Relaxed structures from a DFT study of As on Si's site at the C core of the basal 90° Shockley partial in SiC (P63mc)

They can include metastable forms and reference structures, such as a clean host or a free molecule. Learned potentials proposed many of the starting structures, and made any amorphous part.

The defect in the dipole's cell (AsC448Si447, charge +1), relaxed in r2SCAN:
896
Lattice="19.5527 -20.1928 -1.5565 17.7566 20.1928 1.5522 0 0 12.3107" pbc="T T T"
Si 8.942 -2.378 -0.177
C 8.887 -5.506 -0.063
C 17.58 -17.965 -0.014
Si 19.37 -17.342 -0.009
C 19.456 -15.449 -0.011
Si 15.939 -14.796 -0.011
Si 21.243 -14.823 -0.011
C 15.971 -12.905 -0.011
C 21.284 -12.921 -0.013
Si 14.206 -12.277 -0.012
Si 19.513 -12.289 -0.012
Si 24.853 -12.308 -0.02
C 14.205 -10.402 -0.013
C 19.522 -10.396 -0.011
C 24.866 -10.397 -0.014
Si 12.43 -9.795 -0.014
Si 17.744 -9.768 -0.011
Si 23.085 -9.755 -0.012
Si 28.433 -9.759 -0.016
C 12.412 -7.916 -0.019
C 17.722 -7.873 -0.01
C 23.077 -7.844 -0.009
C 28.442 -7.83 -0.009
Si 8.879 -7.361 -0.034
Si 14.175 -7.292 -0.01
Si 19.492 -7.242 -0.009
Si 24.859 -7.197 -0.008
Si 30.235 -7.204 -0.017
C 14.134 -5.41 -0.007
C 19.437 -5.351 -0.008
C 24.829 -5.285 -0.003
C 30.261 -5.287 -0.021
Si 10.638 -4.914 -0.015
Si 5.405 -4.814 -0.021
Si 15.882 -4.754 -0.006
Si 21.204 -4.706 -0.009
Si 32.081 -4.688 -0.012
Si 26.619 -4.617 0.031
C 10.631 -3.062 0.01
C 5.491 -2.927 -0.018
C 15.779 -2.86 0
C 21.086 -2.811 -0.011
C 32.164 -2.783 -0.017
Si 3.787 -2.238 0.011
Si 14.014 -2.246 0.027
Si 19.27 -2.198 -0.005
Si 24.643 -2.115 0.012
Si 30.375 -2.106 -0.029
C 13.783 -0.368 0.026
C 19.055 -0.313 -0.003
C 36.012 -0.303 -0.006
C 26.564 -2.683 0.091
C 4.055 -0.346 0.071
Si 5.927 0.246 0.123
Si 12.002 0.249 0.096
Si 27.17 0.538 0.371
Si 9.402 0.214 1.213
C 8.072 -3.029 1.366
Si 25.078 0.535 1.404
C 8.968 2.096 1.413
C 20.232 -17.98 1.533
C 22.12 -15.466 1.529
C 16.807 -15.432 1.527
Si 18.585 -14.809 1.527
Si 23.919 -14.849 1.522
C 13.326 -12.882 1.528
C 18.624 -12.912 1.527
C 23.954 -12.938 1.521
Si 16.858 -12.283 1.526
Si 22.179 -12.295 1.525
C 11.549 -10.41 1.526
C 16.861 -10.398 1.527
C 22.192 -10.394 1.527
C 27.54 -10.407 1.522
Si 9.772 -9.811 1.524
Si 15.086 -9.78 1.527
Si 20.41 -9.762 1.528
Si 25.761 -9.753 1.525
C 9.764 -7.943 1.511
C 15.065 -7.895 1.526
C 20.392 -7.862 1.529
C 25.762 -7.831 1.529
Si 11.529 -7.332 1.527
Si 16.828 -7.26 1.529
Si 22.169 -7.226 1.53
Si 27.549 -7.186 1.534
C 6.256 -5.457 1.515
C 11.509 -5.464 1.529
C 16.774 -5.373 1.532
C 22.119 -5.33 1.531
C 27.557 -5.267 1.547
Si 8.025 -4.882 1.46
Si 13.244 -4.793 1.531
Si 18.531 -4.728 1.532
Si 23.893 -4.675 1.534
Si 29.385 -4.654 1.533
C 2.89 -2.871 1.541
C 13.168 -2.898 1.541
C 18.414 -2.834 1.534
C 23.775 -2.781 1.536
C 29.455 -2.758 1.533
Si 6.367 -2.357 1.528
Si 16.618 -2.217 1.545
Si 21.94 -2.175 1.533
Si 33.117 -2.172 1.527
C 21.692 -0.293 1.53
C 33.361 -0.28 1.5
Si 19.895 0.329 1.54
Si 35.162 0.337 1.524
Si 29.926 0.395 1.524
C 14.381 2.178 1.549
C 19.724 2.22 1.542
Si 5.18 2.799 1.544
Si 10.75 2.764 1.517
Si 16.156 2.824 1.545
Si 21.469 2.865 1.54
Si 31.858 2.894 1.544
C 5.249 4.698 1.535
C 10.688 4.661 1.53
C 16.067 4.713 1.542
C 21.395 4.75 1.545
C 31.921 4.78 1.543
Si 7.055 5.311 1.509
Si 12.47 5.32 1.54
Si 17.839 5.356 1.542
Si 28.425 5.457 1.548
C 7.078 7.231 1.526
C 12.443 7.228 1.54
C 17.797 7.251 1.543
C 23.117 7.283 1.547
C 28.425 7.323 1.542
Si 10.654 7.857 1.537
Si 16.013 7.872 1.543
Si 21.34 7.887 1.544
Si 26.65 7.914 1.548
C 10.658 9.774 1.541
C 16.006 9.765 1.544
C 21.327 9.765 1.542
C 26.643 9.777 1.538
Si 14.229 10.404 1.544
Si 19.556 10.396 1.543
Si 24.865 10.38 1.54
C 24.864 12.25 1.535
C 14.251 12.31 1.546
C 19.571 12.287 1.544
Si 16.039 12.93 1.546
Si 21.345 12.897 1.542
C 16.096 14.824 1.549
C 21.389 14.78 1.543
Si 17.891 15.45 1.549
Si 11.405 -2.3 1.551
Si 27.662 -2.092 1.608
C 11.155 -0.419 1.596
C 1.346 -0.317 1.551
C 16.391 -0.332 1.558
Si 3.151 0.303 1.568
Si 14.576 0.289 1.587
C 3.354 2.194 1.551
C 30.083 2.289 1.558
C 24.91 2.387 1.551
Si 26.662 2.991 1.602
C 26.664 4.847 1.573
Si 23.146 5.403 1.551
C 18.006 17.346 1.555
Si 16.256 17.995 1.552
C 28.156 -0.238 1.737
C 6.746 -0.523 1.758
C 8.278 -0.529 2.475
Si 8.804 -2.356 2.91
Si 8.88 -7.345 3.046
C 8.878 -5.481 3.02
Si 24.683 -2.119 3.044
C 24.409 -0.237 3.001
C 30.82 -0.248 3.015
Si 22.554 0.36 3.049
Si 7.938 2.723 2.974
C 7.954 4.643 3.026
C 17.575 -17.964 3.066
Si 19.366 -17.341 3.069
C 19.453 -15.448 3.067
Si 15.95 -14.783 3.067
Si 21.241 -14.822 3.066
C 15.977 -12.897 3.067
C 21.283 -12.92 3.064
Si 14.209 -12.279 3.068
Si 19.512 -12.288 3.066
Si 24.855 -12.31 3.058
C 14.207 -10.405 3.066
C 19.521 -10.396 3.067
C 24.868 -10.398 3.064
Si 12.433 -9.799 3.064
Si 17.743 -9.769 3.067
Si 23.085 -9.756 3.066
Si 28.433 -9.758 3.064
C 12.419 -7.927 3.059
C 17.721 -7.875 3.068
C 23.077 -7.845 3.068
C 28.442 -7.83 3.074
Si 14.175 -7.288 3.063
Si 19.491 -7.243 3.068
Si 24.86 -7.198 3.068
Si 30.235 -7.204 3.075
C 14.134 -5.408 3.064
C 19.435 -5.353 3.071
C 24.832 -5.288 3.069
C 30.263 -5.288 3.084
Si 5.406 -4.82 3.065
Si 10.616 -4.838 3.052
Si 15.877 -4.749 3.071
Si 21.201 -4.708 3.07
Si 32.088 -4.696 3.074
Si 26.622 -4.62 3.076
C 5.496 -2.941 3.073
C 10.572 -2.939 3.057
C 15.771 -2.854 3.077
C 21.08 -2.816 3.071
C 32.183 -2.801 3.078
C 26.572 -2.687 3.079
Si 3.783 -2.248 3.08
Si 13.985 -2.247 3.09
Si 19.267 -2.199 3.075
Si 30.413 -2.111 3.07
C 13.699 -0.366 3.14
C 3.974 -0.35 3.11
C 19.045 -0.316 3.072
C 36.002 -0.302 3.075
Si 5.763 0.242 3.146
Si 0.503 0.322 3.093
Si 17.249 0.312 3.086
Si 32.564 0.361 3.052
C 6.069 2.131 3.067
C 11.662 2.121 3.086
C 17.069 2.204 3.082
C 22.353 2.247 3.081
C 32.711 2.256 3.076
C 27.526 2.378 3.148
Si 2.486 2.832 3.092
Si 13.454 2.787 3.09
Si 18.826 2.844 3.079
Si 24.07 2.929 3.101
Si 34.485 2.871 3.076
Si 29.277 2.999 3.093
C 13.377 4.682 3.08
C 18.74 4.73 3.08
C 24.029 4.801 3.101
C 29.3 4.852 3.082
Si 9.758 5.283 3.065
Si 15.158 5.338 3.082
Si 20.5 5.374 3.082
Si 25.782 5.444 3.107
Si 31.07 5.435 3.082
C 9.758 7.209 3.075
C 15.121 7.239 3.082
C 20.462 7.262 3.082
C 25.768 7.311 3.091
Si 7.978 7.866 3.069
Si 13.333 7.863 3.081
Si 18.682 7.879 3.081
Si 23.992 7.902 3.086
Si 29.31 7.916 3.082
C 13.332 9.768 3.083
C 18.671 9.765 3.082
C 23.982 9.77 3.08
Si 11.553 10.421 3.081
Si 16.898 10.4 3.082
Si 22.209 10.389 3.081
C 11.568 12.344 3.085
C 16.918 12.298 3.084
C 22.216 12.27 3.08
Si 18.698 12.918 3.084
Si 23.987 12.865 3.074
Si 13.366 12.953 3.084
C 18.753 14.808 3.086
C 13.412 14.852 3.085
Si 20.537 15.427 3.084
Si 15.222 15.468 3.087
C 15.329 17.366 3.088
Si 18.91 17.98 3.094
Si 11.823 0.226 3.194
Si 27.876 0.565 3.443
Si 8.336 0.217 4.296
C 8.057 -3.008 4.497
Si 29.97 0.541 4.472
C 8.795 2.082 4.503
C 20.231 -17.978 4.607
Si 22.036 -17.358 4.61
C 22.12 -15.464 4.603
C 16.805 -15.434 4.606
Si 18.584 -14.81 4.607
Si 23.918 -14.848 4.596
C 13.322 -12.889 4.607
C 18.624 -12.913 4.606
C 23.954 -12.938 4.597
Si 16.858 -12.283 4.606
Si 22.179 -12.295 4.602
C 11.549 -10.411 4.603
C 16.861 -10.398 4.606
C 22.192 -10.394 4.604
C 27.539 -10.409 4.599
Si 9.772 -9.812 4.598
Si 15.086 -9.778 4.605
Si 20.411 -9.762 4.605
Si 25.761 -9.752 4.603
C 9.765 -7.946 4.583
C 15.063 -7.892 4.604
C 20.394 -7.86 4.607
C 25.761 -7.829 4.608
Si 11.528 -7.328 4.589
Si 16.826 -7.259 4.606
Si 22.172 -7.223 4.607
Si 27.545 -7.177 4.613
C 6.256 -5.463 4.597
C 11.508 -5.46 4.581
C 16.772 -5.372 4.609
C 22.126 -5.325 4.608
C 27.535 -5.243 4.625
Si 8.017 -4.871 4.556
Si 13.249 -4.802 4.603
Si 18.529 -4.727 4.61
Si 23.905 -4.668 4.607
Si 29.339 -4.603 4.609
C 2.892 -2.866 4.621
C 13.181 -2.92 4.613
C 18.411 -2.834 4.613
C 23.809 -2.766 4.599
C 29.337 -2.629 4.605
Si 11.417 -2.364 4.627
Si 6.373 -2.299 4.609
Si 16.616 -2.217 4.617
Si 21.951 -2.172 4.603
Si 33.128 -2.173 4.609
C 1.361 -0.317 4.641
C 16.405 -0.332 4.624
C 21.692 -0.293 4.58
C 33.362 -0.281 4.607
Si 14.599 0.29 4.641
Si 19.893 0.328 4.602
Si 35.159 0.338 4.617
Si 25.118 0.387 4.6
C 3.368 2.189 4.634
C 14.397 2.18 4.623
C 19.719 2.22 4.616
C 24.957 2.285 4.632
C 30.141 2.391 4.621
Si 10.681 2.69 4.598
Si 5.2 2.784 4.627
Si 16.163 2.827 4.621
Si 21.462 2.865 4.617
Si 31.892 2.936 4.617
C 10.655 4.621 4.61
C 5.256 4.688 4.615
C 16.071 4.714 4.619
C 21.392 4.751 4.621
C 26.662 4.834 4.649
C 31.941 4.809 4.619
Si 7.062 5.297 4.588
Si 12.452 5.299 4.616
Si 17.841 5.358 4.62
Si 23.14 5.416 4.627
Si 28.425 5.446 4.631
C 7.081 7.223 4.604
C 12.435 7.217 4.618
C 17.798 7.252 4.62
C 23.113 7.291 4.624
C 28.425 7.316 4.623
Si 10.652 7.858 4.614
Si 16.014 7.872 4.62
Si 21.338 7.89 4.622
Si 26.65 7.912 4.626
C 10.658 9.774 4.618
C 16.006 9.766 4.621
C 21.326 9.767 4.62
C 26.643 9.774 4.616
Si 14.229 10.406 4.621
Si 19.555 10.396 4.621
Si 24.867 10.382 4.617
C 14.251 12.312 4.623
C 19.57 12.286 4.622
C 24.866 12.254 4.612
Si 16.04 12.931 4.623
Si 21.344 12.896 4.62
C 16.095 14.826 4.625
C 21.388 14.778 4.621
Si 17.891 15.451 4.626
C 18.005 17.35 4.632
Si 16.253 17.995 4.63
Si 27.38 -2.063 4.674
C 6.594 -0.403 4.688
Si 3.178 0.299 4.666
Si 26.668 2.973 4.676
C 11.024 -0.536 4.838
C 26.893 -0.232 4.799
C 9.483 -0.554 5.514
Si 8.971 -2.385 5.969
C 17.58 -17.965 6.141
Si 19.37 -17.342 6.146
C 19.456 -15.449 6.145
Si 15.939 -14.796 6.144
Si 21.243 -14.823 6.144
C 15.971 -12.905 6.144
C 21.284 -12.921 6.142
Si 14.206 -12.277 6.143
Si 19.513 -12.288 6.143
Si 24.853 -12.308 6.136
C 14.205 -10.402 6.142
C 19.522 -10.396 6.144
C 24.866 -10.397 6.141
Si 12.43 -9.795 6.14
Si 17.744 -9.767 6.144
Si 23.085 -9.755 6.143
Si 28.433 -9.759 6.139
C 12.413 -7.918 6.135
C 17.722 -7.873 6.145
C 23.077 -7.844 6.146
C 28.442 -7.83 6.146
Si 8.881 -7.358 6.119
Si 14.173 -7.287 6.142
Si 19.492 -7.242 6.146
Si 24.859 -7.197 6.147
Si 30.235 -7.204 6.138
C 8.889 -5.506 6.092
C 14.131 -5.407 6.146
C 19.437 -5.351 6.147
C 30.261 -5.287 6.135
Si 10.642 -4.893 6.133
Si 5.405 -4.815 6.133
Si 15.878 -4.751 6.148
Si 21.204 -4.706 6.146
Si 32.081 -4.688 6.144
C 10.65 -3.059 6.145
C 5.49 -2.927 6.136
C 21.086 -2.811 6.144
C 32.164 -2.783 6.139
Si 19.269 -2.198 6.149
Si 30.375 -2.106 6.127
C 24.233 -0.261 6.104
C 36.012 -0.303 6.149
C 30.643 -0.215 6.079
Si 22.49 0.351 6.129
Si 32.497 0.371 6.124
C 11.688 2.122 6.142
Si 7.949 2.727 6.09
C 7.958 4.646 6.125
Si 9.758 5.287 6.144
Si 7.978 7.866 6.146
C 24.829 -5.285 6.152
Si 26.619 -4.617 6.186
C 15.775 -2.858 6.156
C 26.564 -2.683 6.247
Si 13.995 -2.253 6.154
Si 3.788 -2.238 6.165
Si 24.643 -2.115 6.167
C 13.784 -0.367 6.183
C 4.055 -0.346 6.226
C 19.055 -0.313 6.153
Si 11.993 0.235 6.222
Si 0.499 0.323 6.167
Si 17.244 0.312 6.165
C 6.099 2.141 6.183
C 17.067 2.203 6.162
C 22.344 2.246 6.152
C 32.699 2.257 6.155
C 27.514 2.355 6.227
Si 13.466 2.799 6.152
Si 18.826 2.842 6.159
Si 24.065 2.934 6.155
Si 29.268 2.947 6.176
Si 34.481 2.868 6.158
C 13.382 4.689 6.155
C 18.74 4.729 6.159
C 24.027 4.803 6.159
C 29.293 4.82 6.168
Si 15.161 5.341 6.156
Si 20.5 5.373 6.16
Si 25.781 5.442 6.181
Si 31.063 5.424 6.159
C 9.759 7.212 6.152
C 15.123 7.241 6.158
C 20.462 7.262 6.16
C 25.768 7.31 6.167
Si 13.334 7.862 6.155
Si 18.682 7.879 6.16
Si 23.992 7.902 6.163
Si 29.31 7.917 6.159
C 13.333 9.766 6.158
C 18.671 9.765 6.16
C 23.982 9.77 6.157
Si 11.555 10.417 6.158
Si 16.897 10.4 6.16
Si 22.209 10.389 6.158
C 11.574 12.333 6.163
C 16.918 12.298 6.162
C 22.216 12.269 6.157
Si 13.369 12.95 6.164
Si 18.698 12.918 6.161
Si 23.988 12.863 6.152
C 13.418 14.849 6.167
C 18.753 14.809 6.164
Si 20.537 15.429 6.163
Si 15.225 15.467 6.166
C 15.336 17.365 6.169
Si 18.912 17.98 6.174
Si 5.928 0.246 6.276
Si 27.17 0.538 6.526
Si 9.401 0.211 7.354
C 8.072 -3.03 7.517
Si 8.024 -4.882 7.609
Si 25.078 0.535 7.559
C 8.967 2.097 7.568
C 20.232 -17.98 7.688
C 22.12 -15.466 7.684
C 16.807 -15.432 7.682
Si 18.585 -14.809 7.682
Si 23.919 -14.849 7.677
C 13.326 -12.882 7.683
C 18.624 -12.912 7.682
C 23.954 -12.938 7.676
Si 16.858 -12.283 7.682
Si 22.179 -12.295 7.681
C 11.549 -10.41 7.681
C 16.861 -10.398 7.682
C 22.192 -10.394 7.682
C 27.54 -10.407 7.678
Si 9.772 -9.812 7.678
Si 15.086 -9.78 7.681
Si 20.41 -9.762 7.683
Si 25.761 -9.753 7.68
C 9.764 -7.944 7.666
C 15.065 -7.895 7.679
C 20.392 -7.862 7.685
C 25.762 -7.831 7.685
Si 11.53 -7.335 7.678
Si 16.828 -7.26 7.683
Si 22.169 -7.226 7.685
Si 27.549 -7.186 7.69
C 6.255 -5.457 7.67
C 11.51 -5.468 7.68
C 16.774 -5.372 7.686
C 22.119 -5.33 7.687
C 27.557 -5.267 7.702
Si 13.245 -4.794 7.682
Si 18.531 -4.728 7.686
Si 23.893 -4.675 7.689
Si 29.385 -4.654 7.688
C 2.889 -2.871 7.696
C 13.169 -2.898 7.697
C 18.414 -2.834 7.689
C 23.775 -2.781 7.691
C 29.455 -2.758 7.688
Si 6.366 -2.358 7.679
Si 11.406 -2.302 7.656
Si 16.618 -2.217 7.693
Si 21.94 -2.175 7.688
Si 33.117 -2.172 7.682
C 11.154 -0.421 7.747
C 1.346 -0.317 7.706
C 16.391 -0.332 7.714
C 21.692 -0.293 7.686
C 33.361 -0.28 7.656
Si 3.15 0.303 7.722
Si 14.575 0.29 7.733
Si 19.895 0.329 7.695
Si 35.162 0.337 7.679
Si 29.926 0.395 7.679
C 3.354 2.194 7.706
C 14.382 2.179 7.705
C 19.724 2.22 7.697
C 30.083 2.289 7.713
C 24.91 2.387 7.707
Si 5.18 2.799 7.699
Si 10.749 2.765 7.666
Si 16.157 2.825 7.7
Si 21.469 2.865 7.695
Si 31.858 2.894 7.699
C 5.249 4.698 7.691
C 10.688 4.662 7.686
C 16.067 4.713 7.697
C 21.395 4.75 7.7
C 26.664 4.847 7.729
C 31.921 4.78 7.698
Si 7.055 5.311 7.663
Si 12.47 5.32 7.694
Si 17.839 5.357 7.698
Si 23.146 5.403 7.706
Si 28.425 5.457 7.703
C 7.078 7.231 7.682
C 12.443 7.228 7.696
C 17.797 7.251 7.698
C 23.117 7.283 7.702
C 28.425 7.323 7.698
Si 10.654 7.857 7.693
Si 16.013 7.872 7.698
Si 21.34 7.887 7.699
Si 26.65 7.913 7.703
C 10.658 9.774 7.697
C 16.006 9.765 7.699
C 21.327 9.765 7.697
C 26.643 9.776 7.693
Si 14.229 10.404 7.699
Si 19.556 10.396 7.698
Si 24.866 10.38 7.695
C 24.865 12.25 7.69
C 14.251 12.31 7.702
C 19.571 12.287 7.699
Si 16.039 12.93 7.702
Si 21.345 12.897 7.697
C 16.096 14.824 7.704
C 21.388 14.78 7.698
Si 17.891 15.45 7.704
C 18.006 17.346 7.71
Si 16.256 17.995 7.707
Si 27.662 -2.092 7.763
Si 26.662 2.991 7.757
C 6.743 -0.523 7.913
C 28.156 -0.238 7.893
C 8.275 -0.523 8.626
Si 8.781 -2.349 9.057
Si 7.938 2.725 9.126
C 17.575 -17.964 9.221
Si 19.366 -17.341 9.224
C 19.453 -15.448 9.222
Si 15.95 -14.783 9.222
Si 21.241 -14.822 9.221
C 15.977 -12.897 9.222
C 21.283 -12.92 9.22
Si 14.209 -12.279 9.223
Si 19.512 -12.288 9.221
Si 24.855 -12.31 9.213
C 14.207 -10.404 9.221
C 19.521 -10.396 9.222
C 24.868 -10.398 9.219
Si 12.432 -9.799 9.219
Si 17.743 -9.769 9.222
Si 23.085 -9.756 9.221
Si 28.433 -9.758 9.22
C 12.419 -7.926 9.214
C 17.721 -7.875 9.223
C 23.077 -7.845 9.223
C 28.442 -7.83 9.229
Si 8.878 -7.349 9.199
Si 14.177 -7.294 9.216
Si 19.491 -7.243 9.224
Si 24.86 -7.198 9.224
Si 30.235 -7.204 9.231
C 8.875 -5.484 9.174
C 14.137 -5.411 9.216
C 19.435 -5.353 9.226
C 24.832 -5.288 9.225
C 30.263 -5.288 9.239
Si 10.613 -4.865 9.195
Si 5.405 -4.82 9.219
Si 15.882 -4.752 9.225
Si 21.202 -4.708 9.225
Si 32.088 -4.696 9.23
Si 26.622 -4.62 9.231
C 10.559 -2.952 9.182
C 5.496 -2.941 9.227
C 15.776 -2.856 9.234
C 21.08 -2.816 9.226
C 32.183 -2.801 9.234
C 26.572 -2.687 9.234
Si 3.782 -2.248 9.235
Si 14.004 -2.24 9.218
Si 19.267 -2.199 9.229
Si 24.683 -2.119 9.2
Si 30.413 -2.111 9.225
C 19.045 -0.316 9.228
C 36.002 -0.302 9.23
C 24.409 -0.237 9.156
C 30.82 -0.248 9.17
Si 0.503 0.322 9.248
Si 17.25 0.313 9.241
Si 22.554 0.36 9.204
Si 32.564 0.361 9.207
C 6.069 2.131 9.222
C 11.662 2.127 9.241
C 17.07 2.204 9.237
C 22.353 2.247 9.236
C 32.711 2.256 9.232
Si 2.486 2.832 9.248
Si 13.458 2.791 9.244
Si 18.827 2.845 9.234
Si 34.485 2.871 9.232
Si 29.277 2.999 9.248
C 7.954 4.643 9.181
C 13.377 4.684 9.235
C 18.74 4.73 9.236
C 29.3 4.852 9.238
Si 9.757 5.284 9.219
Si 15.159 5.339 9.237
Si 20.5 5.374 9.238
Si 31.07 5.435 9.237
C 9.758 7.21 9.23
C 15.122 7.24 9.237
C 20.462 7.262 9.238
C 25.769 7.311 9.246
Si 7.978 7.866 9.225
Si 13.333 7.863 9.237
Si 18.682 7.879 9.237
Si 23.992 7.902 9.241
Si 29.31 7.916 9.237
C 13.332 9.768 9.238
C 18.671 9.765 9.237
C 23.982 9.77 9.235
Si 11.553 10.421 9.236
Si 16.898 10.4 9.238
Si 22.209 10.389 9.236
C 11.568 12.344 9.24
C 16.918 12.298 9.24
C 22.216 12.27 9.235
Si 18.698 12.918 9.239
Si 23.987 12.865 9.228
Si 13.366 12.953 9.239
C 18.753 14.808 9.242
C 13.412 14.852 9.24
Si 20.537 15.427 9.239
Si 15.222 15.468 9.242
C 15.329 17.366 9.244
Si 18.91 17.98 9.25
C 3.972 -0.35 9.265
C 13.697 -0.366 9.297
Si 5.761 0.242 9.3
Si 11.834 0.246 9.317
C 27.526 2.378 9.304
Si 24.07 2.93 9.256
C 24.029 4.801 9.256
Si 25.782 5.444 9.262
Si 27.876 0.565 9.599
Si 8.328 0.223 10.445
Si 29.97 0.541 10.628
C 9.765 -7.945 10.739
Si 11.528 -7.333 10.744
C 11.508 -5.453 10.737
Si 8.016 -4.873 10.711
C 8.058 -3.006 10.652
C 21.692 -0.293 10.735
C 8.795 2.083 10.657
Si 7.062 5.298 10.743
C 20.231 -17.978 10.762
Si 22.036 -17.358 10.766
C 22.12 -15.464 10.758
C 16.805 -15.434 10.761
Si 18.584 -14.81 10.762
Si 23.918 -14.848 10.752
C 13.322 -12.889 10.762
C 18.624 -12.913 10.761
C 23.954 -12.938 10.752
Si 16.858 -12.283 10.762
Si 22.179 -12.295 10.758
C 11.549 -10.41 10.758
C 16.861 -10.398 10.762
C 22.192 -10.394 10.76
C 27.539 -10.409 10.755
Si 9.772 -9.812 10.754
Si 15.086 -9.779 10.76
Si 20.411 -9.762 10.761
Si 25.761 -9.752 10.758
C 15.064 -7.892 10.759
C 20.394 -7.86 10.762
C 25.761 -7.829 10.763
Si 16.827 -7.26 10.762
Si 22.172 -7.223 10.762
Si 27.545 -7.177 10.768
C 6.257 -5.463 10.752
C 16.773 -5.372 10.764
C 22.126 -5.325 10.764
C 27.535 -5.243 10.781
Si 13.261 -4.833 10.758
Si 18.531 -4.728 10.765
Si 23.905 -4.668 10.762
Si 29.339 -4.603 10.764
C 2.892 -2.866 10.776
C 13.225 -2.931 10.769
C 18.413 -2.834 10.768
C 23.809 -2.766 10.754
C 29.337 -2.629 10.761
As 11.426 -2.357 10.776
Si 6.368 -2.298 10.763
Si 16.62 -2.216 10.772
Si 21.952 -2.172 10.758
Si 33.128 -2.173 10.764
Si 27.38 -2.063 10.829
C 6.593 -0.403 10.843
C 1.361 -0.317 10.796
C 16.404 -0.332 10.779
C 33.362 -0.281 10.762
Si 3.177 0.299 10.822
Si 14.601 0.292 10.796
Si 19.893 0.328 10.757
Si 35.159 0.338 10.772
Si 25.119 0.387 10.755
C 3.368 2.189 10.79
C 14.398 2.181 10.778
C 19.719 2.22 10.772
C 24.957 2.285 10.788
C 30.141 2.391 10.777
Si 10.679 2.695 10.753
Si 5.2 2.784 10.783
Si 16.165 2.828 10.776
Si 21.463 2.865 10.772
Si 31.892 2.936 10.773
Si 26.668 2.973 10.831
C 10.655 4.622 10.765
C 5.256 4.688 10.771
C 16.071 4.715 10.775
C 21.392 4.751 10.776
C 26.662 4.834 10.804
C 31.941 4.809 10.774
Si 12.453 5.301 10.771
Si 17.841 5.358 10.775
Si 23.14 5.416 10.782
Si 28.425 5.446 10.786
C 7.081 7.223 10.759
C 12.435 7.217 10.773
C 17.798 7.252 10.776
C 23.113 7.291 10.779
C 28.425 7.316 10.778
Si 10.652 7.858 10.77
Si 16.014 7.872 10.775
Si 21.338 7.89 10.777
Si 26.65 7.912 10.782
C 10.658 9.774 10.774
C 16.006 9.766 10.776
C 21.326 9.767 10.775
C 26.643 9.775 10.771
Si 14.229 10.406 10.776
Si 19.555 10.396 10.776
Si 24.866 10.381 10.772
C 14.251 12.313 10.778
C 19.57 12.286 10.777
C 24.865 12.253 10.767
Si 16.04 12.931 10.778
Si 21.344 12.896 10.775
C 16.095 14.826 10.78
C 21.388 14.778 10.776
Si 17.89 15.451 10.781
C 18.005 17.35 10.787
Si 16.253 17.995 10.785
C 11 -0.49 11.003
C 26.893 -0.232 10.954
C 9.48 -0.549 11.666
C 30.643 -0.215 12.235
Si 7.949 2.728 12.246
C 24.233 -0.261 12.259
Si 0.499 0.323 12.323
Si 17.245 0.313 12.322
Si 22.49 0.351 12.285
Si 32.497 0.372 12.28
C 6.099 2.141 12.339
C 11.688 2.124 12.296
C 17.067 2.203 12.318
C 22.344 2.246 12.307
C 32.699 2.257 12.31
Si 13.47 2.802 12.308
Si 18.827 2.842 12.314
Si 24.065 2.934 12.31
Si 29.268 2.947 12.331
Si 34.481 2.868 12.313
C 7.958 4.646 12.281
C 13.382 4.69 12.311
C 18.74 4.729 12.315
C 24.027 4.803 12.314
C 29.293 4.821 12.324
Si 9.758 5.287 12.3
Si 15.161 5.342 12.312
Si 20.501 5.373 12.316
Si 25.782 5.442 12.336
Si 31.063 5.424 12.315
C 9.759 7.212 12.307
C 15.123 7.241 12.313
C 20.462 7.262 12.316
C 25.768 7.31 12.322
Si 7.977 7.866 12.302
Si 13.334 7.862 12.311
Si 18.682 7.879 12.315
Si 23.992 7.901 12.318
Si 29.31 7.917 12.315
C 13.333 9.766 12.313
C 18.671 9.765 12.315
C 23.982 9.769 12.312
Si 11.555 10.417 12.314
Si 16.897 10.4 12.315
Si 22.209 10.389 12.314
C 11.574 12.333 12.318
C 16.918 12.298 12.317
C 22.216 12.269 12.313
Si 13.369 12.95 12.319
Si 18.698 12.919 12.317
Si 23.988 12.862 12.308
C 13.418 14.849 12.323
C 18.753 14.809 12.319
Si 20.537 15.429 12.318
Si 15.225 15.467 12.321
C 15.336 17.365 12.324
Si 18.912 17.98 12.33
C 27.514 2.355 12.382
